Relaxed point defects in PdSi64 (P-43m)

Each is one defect in a periodic cell, named by the atoms that it adds and removes. Nearby atoms may have rearranged, and its site needn't be the most stable one. Unless it was free, the lattice is the bulk crystal's, which may come from another functional.

One interstitial Mn atom (MnPdSi64, charge +3), loosely relaxed in r2SCAN:
66
Lattice="10.9106 0 0 0 10.9106 0 0 0 10.9106" pbc="T T T"
Si 5.479 2.737 0.008
Si 0.023 2.772 0.044
Si 8.153 5.42 0.014
Si 10.87 8.095 0.006
Si 5.462 8.184 0.009
Si 4.132 4.137 1.341
Si 9.568 9.575 1.342
Mn 4.027 1.378 1.425
Si 6.825 1.37 1.385
Si 9.516 4.076 1.389
Si 1.367 6.797 1.378
Si 6.83 6.823 1.366
Si 4.059 9.528 1.355
Si 1.453 1.415 1.492
Si 10.896 5.456 2.725
Si 8.216 8.19 2.706
Si 0.027 0.01 2.77
Si 5.483 0.008 2.767
Si 8.178 2.733 2.77
Si 2.814 2.843 2.806
Si 5.484 5.476 2.754
Si 2.706 8.192 2.754
Si 4.118 1.344 4.129
Si 9.54 1.354 4.108
Si 1.333 4.113 4.119
Si 6.821 4.102 4.111
Si 4.078 6.808 4.099
Si 9.551 6.826 4.093
Si 1.341 9.533 4.12
Si 6.827 9.49 4.087
Si 8.182 5.479 5.448
Si 2.709 10.904 5.449
Si 8.164 0 5.45
Si 10.909 2.716 5.466
Si 5.464 2.754 5.471
Si 2.718 5.456 5.471
Si 5.45 8.168 5.457
Si 10.904 8.171 5.47
Si 1.372 1.364 6.818
Si 6.818 1.356 6.818
Si 4.072 4.086 6.831
Si 9.564 4.124 6.789
Si 1.351 6.815 6.828
Si 6.804 6.802 6.822
Si 9.494 9.49 6.807
Si 4.111 9.576 6.798
Si 10.849 0.024 8.103
Si 8.163 2.796 8.127
Si 2.803 8.157 8.133
Si 2.715 2.735 8.21
Si 5.432 5.458 8.181
Si 10.908 5.458 8.186
Si 8.162 8.154 8.197
Si 5.481 10.904 8.191
Si 1.247 9.322 9.396
Si 4.079 1.332 9.541
Si 9.412 1.396 9.504
Si 1.341 4.091 9.547
Si 6.792 4.093 9.521
Si 9.495 6.756 9.541
Si 6.806 9.516 9.541
Si 4.091 6.807 9.57
Pd 0.404 0.31 10.558
Si 2.705 5.449 10.9
Si 2.747 10.887 10.878
Si 8.131 10.9 10.893

One interstitial Mn atom (MnPdSi64, charge +1, atomic moments summing to 3.6 μB), loosely relaxed in r2SCAN:
66
Lattice="10.9106 0 0 0 10.9106 0 0 0 10.9106" pbc="T T T"
Si 10.909 2.753 0.012
Si 8.178 5.458 0.002
Mn 4.001 1.385 1.387
Si 6.803 1.368 1.366
Si 9.527 4.095 1.368
Si 4.115 4.166 1.361
Si 1.356 6.826 1.364
Si 6.818 6.825 1.36
Si 4.088 9.543 1.35
Si 9.504 9.531 1.395
Si 1.387 1.471 1.468
Si -0.001 0.014 2.748
Si 8.168 2.736 2.733
Si 5.476 5.479 2.742
Si 10.897 5.461 2.715
Si 2.716 8.193 2.724
Si 8.183 8.153 2.736
Si 2.779 2.83 2.824
Si 5.483 10.875 2.786
Si 9.528 1.371 4.091
Si 1.323 4.13 4.127
Si 6.82 4.106 4.101
Si 4.078 6.827 4.086
Si 9.555 6.816 4.102
Si 6.849 9.511 4.118
Si 1.354 9.553 4.09
Si 4.116 1.365 4.16
Si 5.45 8.173 5.449
Si 8.179 0.005 5.455
Si 5.476 2.746 5.476
Si 10.898 2.718 5.459
Si 2.73 5.459 5.456
Si 8.188 5.459 5.455
Si 0.002 8.186 5.452
Si 2.712 10.906 5.46
Si 1.355 1.366 6.824
Si 6.819 1.363 6.821
Si 4.078 4.089 6.824
Si 9.555 4.106 6.812
Si 1.355 6.808 6.803
Si 6.811 6.814 6.812
Si 9.527 9.535 6.805
Si 4.104 9.558 6.799
Si 8.182 2.741 8.149
Si 2.798 8.116 8.113
Si 10.893 10.894 8.146
Si 2.716 2.727 8.19
Si 0.002 5.456 8.181
Si 5.45 5.451 8.17
Si 8.176 8.17 8.168
Si 5.463 10.905 8.179
Si 1.368 9.404 9.404
Si 4.087 1.352 9.54
Si 9.502 1.4 9.528
Si 1.353 4.094 9.549
Si 6.847 4.119 9.509
Si 9.527 6.807 9.532
Si 6.816 9.533 9.529
Si 4.104 6.803 9.554
Si 2.693 10.834 10.832
Si 5.48 2.788 10.874
Si 2.711 5.464 10.901
Si 10.894 8.146 10.892
Si 5.464 8.183 10.901
Pd 0.199 10.904 10.894
Si 8.144 10.903 10.9

One interstitial Mn atom (MnPdSi64, charge -1, atomic moments summing to 2.6 μB), loosely relaxed in r2SCAN:
66
Lattice="10.9106 0 0 0 10.9106 0 0 0 10.9106" pbc="T T T"
Si 8.13 0.004 0.009
Si 0.021 2.759 0.006
Pd 0.264 10.741 0.2
Si 9.525 4.107 1.347
Si 1.343 6.839 1.339
Si 6.8 6.825 1.347
Mn 4.005 1.407 1.383
Si 6.784 1.404 1.365
Si 1.429 1.502 1.448
Si 4.084 4.135 1.354
Si 4.061 9.549 1.359
Si 9.446 9.521 1.42
Si 10.899 0.036 2.741
Si 8.154 2.754 2.708
Si 5.447 5.473 2.71
Si 10.894 5.47 2.692
Si 2.697 8.203 2.705
Si 5.459 10.886 2.73
Si 2.79 2.824 2.82
Si 8.145 8.138 2.751
Si 4.105 1.373 4.117
Si 9.515 1.397 4.07
Si 1.327 4.131 4.092
Si 6.802 4.116 4.082
Si 4.064 6.84 4.062
Si 9.545 6.807 4.1
Si 1.343 9.571 4.072
Si 6.811 9.551 4.085
Si 2.717 0.007 5.433
Si 8.166 0.023 5.427
Si 10.887 2.739 5.432
Si 2.721 5.47 5.432
Si 5.433 8.195 5.426
Si 10.904 8.199 5.431
Si 5.466 2.74 5.451
Si 8.169 5.454 5.453
Si 1.348 1.388 6.784
Si 6.814 1.375 6.817
Si 4.073 4.101 6.799
Si 9.538 4.099 6.814
Si 1.344 6.819 6.788
Si 6.794 6.836 6.799
Si 4.085 9.566 6.796
Si 9.514 9.556 6.782
Si 2.78 8.127 8.116
Si 10.903 10.906 8.114
Si 5.433 0.022 8.169
Si 2.7 2.749 8.161
Si 8.192 2.715 8.176
Si 5.45 5.448 8.161
Si 10.896 5.47 8.167
Si 8.15 8.207 8.16
Si 1.383 9.474 9.396
Si 4.062 1.408 9.514
Si 1.345 4.119 9.529
Si 6.83 4.102 9.521
Si 4.1 6.81 9.542
Si 9.511 6.837 9.511
Si 6.785 9.566 9.531
Si 9.555 1.364 9.555
Si 2.737 10.864 10.825
Si 5.45 2.773 10.859
Si 2.715 5.466 10.892
Si 8.172 5.468 10.893
Si 5.442 8.197 10.901
Si 10.882 8.17 10.873

One interstitial Mn atom (MnPdSi64, atomic moments summing to 3.1 μB), loosely relaxed in r2SCAN:
66
Lattice="10.9106 0 0 0 10.9106 0 0 0 10.9106" pbc="T T T"
Pd 0.208 0.014 0.002
Si 8.123 0.006 0.002
Si 10.906 2.749 0.014
Si 8.194 5.471 0.004
Si 4.114 4.137 1.347
Mn 4.025 1.395 1.394
Si 6.748 1.374 1.371
Si 9.525 4.089 1.372
Si 1.351 6.819 1.359
Si 6.812 6.825 1.357
Si 4.089 9.517 1.39
Si 9.5 9.535 1.389
Si 1.388 1.488 1.484
Si 10.907 0.016 2.745
Si 8.148 2.726 2.723
Si 10.902 5.449 2.717
Si 5.464 5.468 2.726
Si 2.705 8.179 2.731
Si 8.182 8.152 2.733
Si 2.792 2.818 2.815
Si 5.463 10.835 2.786
Si 4.114 1.35 4.136
Si 9.526 1.374 4.085
Si 1.345 4.123 4.12
Si 6.806 4.099 4.095
Si 4.083 6.827 4.083
Si 9.553 6.809 4.098
Si 1.342 9.547 4.089
Si 6.865 9.527 4.117
Si 10.903 2.72 5.446
Si 8.18 5.453 5.45
Si 5.459 8.18 5.44
Si 2.714 10.9 5.448
Si 8.194 0.007 5.467
Si 5.463 2.73 5.466
Si 2.742 5.462 5.459
Si 10.906 8.18 5.455
Si 1.352 1.362 6.816
Si 6.811 1.361 6.822
Si 4.081 4.085 6.825
Si 9.554 4.102 6.805
Si 1.357 6.807 6.804
Si 6.809 6.816 6.812
Si 9.536 9.534 6.824
Si 4.101 9.553 6.793
Si 8.181 2.738 8.147
Si 2.799 8.117 8.114
Si 2.705 2.733 8.179
Si 5.459 5.443 8.174
Si 10.907 5.458 8.178
Si 8.163 8.181 8.178
Si 0.002 10.888 8.165
Si 5.446 10.908 8.177
Si 1.43 9.444 9.44
Si 4.089 1.392 9.521
Si 9.498 1.395 9.531
Si 1.342 4.093 9.545
Si 6.864 4.122 9.522
Si 4.102 6.796 9.549
Si 9.536 6.827 9.532
Si 6.795 9.542 9.539
Si 5.466 2.79 10.833
Si 2.715 5.451 10.897
Si 0.004 8.168 10.885
Si 5.447 8.179 10.903
Si 2.739 10.865 10.866

One interstitial Mn atom (MnPdSi64, charge +2, atomic moments summing to 4.2 μB), relaxed in r2SCAN:
66
Lattice="10.9106 0 0 0 10.9106 0 0 0 10.9106" pbc="T T T"
Si 10.896 2.759 0.016
Si 8.185 5.448 0.013
Mn 4.033 1.349 1.379
Si 6.823 1.362 1.375
Si 9.522 4.084 1.385
Si 4.111 4.155 1.36
Si 1.355 6.808 1.375
Si 6.837 6.828 1.362
Si 4.091 9.491 1.366
Si 9.558 9.573 1.351
Si 1.394 1.459 1.496
Si 5.486 5.481 2.742
Si 10.883 5.464 2.725
Si 2.705 8.173 2.743
Si 8.21 8.188 2.709
Si 0.014 0.015 2.774
Si 8.167 2.729 2.751
Si 2.731 2.877 2.843
Si 5.489 10.856 2.787
Si 4.091 1.373 4.137
Si 9.526 1.364 4.107
Si 6.817 4.102 4.106
Si 4.082 6.815 4.094
Si 9.546 6.835 4.096
Si 1.352 9.535 4.109
Si 6.865 9.501 4.124
Si 1.289 4.157 4.168
Si 8.18 5.474 5.445
Si 5.455 8.166 5.45
Si 5.466 2.742 5.47
Si 10.889 2.712 5.477
Si 2.73 5.463 5.475
Si 10.906 8.176 5.467
Si 2.704 10.905 5.46
Si 8.183 10.908 5.467
Si 1.348 1.356 6.831
Si 6.817 1.363 6.812
Si 4.072 4.079 6.831
Si 9.551 4.128 6.803
Si 1.353 6.81 6.82
Si 6.808 6.809 6.82
Si 9.518 9.516 6.817
Si 4.111 9.563 6.79
Si 8.166 2.769 8.126
Si 2.803 8.13 8.112
Si 10.875 10.891 8.14
Si 2.704 2.722 8.192
Si 5.44 5.449 8.173
Si 0.002 5.453 8.189
Si 8.17 8.159 8.182
Si 5.479 10.896 8.17
Si 1.346 9.372 9.414
Si 4.094 1.347 9.51
Si 9.45 1.416 9.508
Si 6.849 4.131 9.509
Si 9.524 6.795 9.539
Si 6.81 9.524 9.536
Si 1.348 4.084 9.552
Si 4.097 6.801 9.552
Pd 0.293 0.191 10.704
Si 2.725 10.813 10.833
Si 5.49 2.772 10.864
Si 2.704 5.459 10.896
Si 10.898 8.127 10.899
Si 5.47 8.161 10.9
Si 8.142 10.909 10.884
